Relaxed surfaces of ThCa2MoP2O12 (I41/amd)

Miller indices refer to the conventional cell with roughly a = 7.1 Å, c = 19.0 Å. A slab's termination, or an adsorbate's site, needn't be the most stable one. Unless it was free, the lattice is the bulk crystal's, which may come from another functional.

A (100) slab (12 Ca, 6 Mo, 72 O, 12 P and 6 Th atoms), relaxed in r2SCAN:
108
Lattice="7.1434 0 0 0 18.8222 0 0 0 25.5077" pbc="T T F"
O 0 5.941 7.719
O 3.572 17.587 7.719
O 3.572 5.383 8.08
O 3.572 11.531 8.061
O 0 11.997 8.061
O 0 18.145 8.08
O 2.219 1.114 8.899
O 4.924 1.114 8.899
O 1.353 3.592 8.899
O 5.791 3.592 8.899
Mo 0 4.724 8.967
Mo 3.572 18.803 8.967
O 1.219 9.995 9.148
O 5.924 9.995 9.148
O 2.352 13.533 9.148
O 4.791 13.533 9.148
Ca 0 1.461 9.166
Ca 3.572 3.244 9.166
P 3.572 6.355 9.209
O 2.38 7.387 9.201
O 4.763 7.387 9.201
Ca 0 7.792 9.17
P 0 10.956 9.18
P 3.572 12.572 9.18
Ca 3.572 15.735 9.17
O 1.191 16.141 9.201
O 5.952 16.141 9.201
P 0 17.173 9.209
Th 3.572 9.501 9.332
Th 0 14.027 9.332
O 0 5.704 10.445
O 3.572 17.824 10.445
O 3.572 5.49 10.529
O 3.572 11.678 10.46
O 0 11.849 10.46
O 0 18.038 10.529
O 0 8.277 11.374
O 3.572 15.25 11.374
O 0 2.162 11.54
O 3.572 2.544 11.54
O 3.572 8.881 11.543
O 0 14.647 11.543
O 2.342 0.625 12.754
O 4.801 0.625 12.754
P 3.572 1.578 12.754
P 0 3.128 12.754
O 1.23 4.081 12.754
O 5.914 4.081 12.754
Th 3.572 4.738 12.754
Ca 0 6.218 12.754
O 2.351 6.968 12.754
O 4.793 6.968 12.754
P 3.572 7.896 12.754
Mo 0 9.357 12.754
O 1.375 10.45 12.754
O 5.768 10.45 12.754
Ca 3.572 11.071 12.754
Ca 0 12.457 12.754
O 2.196 13.078 12.754
O 4.947 13.078 12.754
Mo 3.572 14.171 12.754
P 0 15.631 12.754
O 1.221 16.56 12.754
O 5.922 16.56 12.754
Ca 3.572 17.309 12.754
Th 0 18.789 12.754
O 0 2.162 13.967
O 3.572 2.544 13.967
O 3.572 8.881 13.964
O 0 14.647 13.964
O 0 8.277 14.134
O 3.572 15.25 14.134
O 3.572 5.49 14.979
O 3.572 11.678 15.047
O 0 11.849 15.047
O 0 18.038 14.979
O 0 5.704 15.063
O 3.572 17.824 15.063
Th 3.572 9.501 16.176
Th 0 14.027 16.176
Ca 0 1.461 16.342
Ca 3.572 3.244 16.342
P 3.572 6.355 16.298
O 2.38 7.387 16.306
O 4.763 7.387 16.306
Ca 0 7.792 16.338
P 0 10.956 16.328
P 3.572 12.572 16.328
Ca 3.572 15.735 16.338
O 1.191 16.141 16.306
O 5.952 16.141 16.306
P 0 17.173 16.298
O 1.219 9.995 16.36
O 5.924 9.995 16.36
O 2.352 13.533 16.36
O 4.791 13.533 16.36
Mo 0 4.724 16.541
Mo 3.572 18.803 16.541
O 2.219 1.114 16.608
O 4.924 1.114 16.608
O 1.353 3.592 16.608
O 5.791 3.592 16.608
O 3.572 5.383 17.428
O 3.572 11.531 17.446
O 0 11.997 17.446
O 0 18.145 17.428
O 0 5.941 17.788
O 3.572 17.587 17.788

A (110) slab (12 Ca, 6 Mo, 72 O, 12 P and 6 Th atoms), relaxed in r2SCAN:
108
Lattice="10.1022 0 0 -5.0511 9.4111 0 0 0 30.1883" pbc="T T F"
O 4.268 1.268 7.498
O 0.783 8.143 7.498
O -0.664 4.093 7.968
O 5.715 5.318 7.968
O 0.779 1.941 8.071
O 4.272 7.47 8.071
Mo 5.051 0 8.428
Ca 5.001 3.212 8.722
Ca 0.05 6.199 8.722
P 0.04 3.082 8.827
P 5.012 6.329 8.827
Th 0 0 9.116
O 6.167 0.984 9.41
O -1.116 8.427 9.41
O -0.894 2.191 9.739
O 1.017 3.954 9.717
O 4.035 5.457 9.717
O 5.946 7.221 9.739
O 6.541 3.613 10.32
O -1.489 5.798 10.32
O 1.704 0.6 10.535
O 3.462 2.493 10.458
O 1.589 6.918 10.458
O 3.347 8.811 10.535
Mo -2.526 4.706 11.244
P 2.622 1.558 11.349
Ca 7.436 1.585 11.271
Th 2.526 4.706 11.325
Ca -2.384 7.826 11.271
P 2.429 7.853 11.349
O 3.491 0.588 12.186
O 1.778 2.51 12.219
O 3.274 6.901 12.219
O 1.56 8.823 12.186
O -1.595 3.625 12.253
O 6.646 5.786 12.253
O 9.133 1.089 12.795
O -4.082 8.322 12.795
O 5.89 2.178 12.997
O 4.189 4.11 12.969
O 0.862 5.301 12.969
O -0.839 7.233 12.997
Mo 0 0 13.774
Ca 0.009 3.111 13.813
P 5.042 3.155 13.841
P 0.009 6.256 13.841
Ca 5.042 6.3 13.813
Th 5.051 0 13.893
O 4.187 2.203 14.709
O 5.921 4.104 14.699
O -0.869 5.307 14.699
O 0.864 7.208 14.709
O 0.98 1.075 14.756
O 4.071 8.336 14.756
O 1.545 3.63 15.432
O 3.506 5.781 15.432
O 6.707 0.601 15.49
O 8.441 2.503 15.48
O -3.39 6.908 15.48
O -1.656 8.81 15.49
P 7.586 1.551 16.347
Th -2.526 4.706 16.296
P -2.535 7.861 16.347
Ca 2.516 1.594 16.376
Mo 2.526 4.706 16.414
Ca 2.535 7.817 16.376
O 8.439 0.596 17.219
O 6.738 2.527 17.191
O -1.687 6.884 17.191
O -3.388 8.815 17.219
O 3.495 3.616 17.393
O 1.556 5.795 17.393
O 4.121 1.08 17.935
O 0.931 8.331 17.935
O 0.748 2.195 17.969
O -0.966 4.118 18.003
O 6.017 5.293 18.003
O 4.303 7.216 17.969
P -0.096 3.148 18.839
P 5.147 6.263 18.839
Th 0 0 18.863
Mo 5.051 0 18.944
Ca 5.192 3.12 18.918
Ca -0.141 6.291 18.918
O -0.936 2.213 19.731
O 0.822 4.106 19.653
O 4.229 5.305 19.653
O 5.988 7.198 19.731
O 6.087 1.092 19.869
O -1.036 8.319 19.869
O 3.42 2.515 20.449
O 1.631 6.896 20.449
O 1.509 0.752 20.471
O 3.542 8.659 20.471
O 6.46 3.721 20.778
O -1.409 5.69 20.778
Th 2.526 4.706 21.072
P 2.486 1.623 21.362
P 2.565 7.788 21.362
Ca 7.627 1.494 21.466
Ca -2.576 7.917 21.466
Mo -2.526 4.706 21.761
O 1.746 2.764 22.118
O 3.305 6.647 22.118
O 3.19 0.613 22.221
O 1.861 8.798 22.221
O -1.742 3.438 22.69
O 6.793 5.973 22.69
